Relaxed crystal structures

K2TcI6 (P21/c), relaxed in r2SCAN:
{"group": "P2_1/c", "cell": {"a": 7.889, "b": 8.182, "c": 13.726, "beta": 124.67}, "sites": [["K", "4e", 0.2747, 0.0734, 0.7504], ["Tc", "2a", 0, 0, 0], ["I", "4e", 0.1654, 0.498, 0.7386], ["I", "4e", 0.2198, 0.7193, 0.0313], ["I", "4e", 0.3227, 0.1893, 0.0385]]}

K2PtI6 (P4/mnc), relaxed in r2SCAN:
{"group": "P4/mnc", "cell": {"a": 7.664, "c": 11.929}, "sites": [["Pt", "2a", 0, 0, 0], ["K", "4d", 0, 0.5, 0.25], ["I", "4e", 0, 0, 0.2261], ["I", "8h", 0.295, 0.1932, 0]]}

KLi3I4 (Pmn21), relaxed in r2SCAN:
{"group": "Pmn2_1", "cell": {"a": 10, "b": 8.096, "c": 7.595}, "sites": [["K", "2a", 0, 0.8236, 0.975], ["Li", "2a", 0, 0.1869, 0.4941], ["Li", "4b", 0.2528, 0.3353, 0.9852], ["I", "2a", 0, 0.8431, 0.4364], ["I", "2a", 0, 0.2319, 0.8548], ["I", "4b", 0.2117, 0.3534, 0.3447]]}

KLi4I5 (I-4), relaxed in r2SCAN:
{"group": "I-4", "cell": {"a": 10.395, "c": 6.885}, "sites": [["K", "2a", 0, 0, 0], ["Li", "8g", 0.1882, 0.4034, -0.0072], ["I", "2c", 0, 0.5, 0.25], ["I", "8g", 0.2283, 0.8777, 0.3007]]}

KZn2I5 (C2), relaxed in r2SCAN:
{"group": "I2", "cell": {"a": 8.827, "b": 6.758, "c": 12.623, "beta": 67.44}, "sites": [["K", "2a", 0, 0, 0], ["Zn", "4c", 0.4181, -0.0684, 0.1797], ["I", "2b", 0.5, 0.1693, 0], ["I", "4c", 0.8587, 0.2379, 0.2849], ["I", "4c", 0.2043, 0.6881, 0.1481]]}
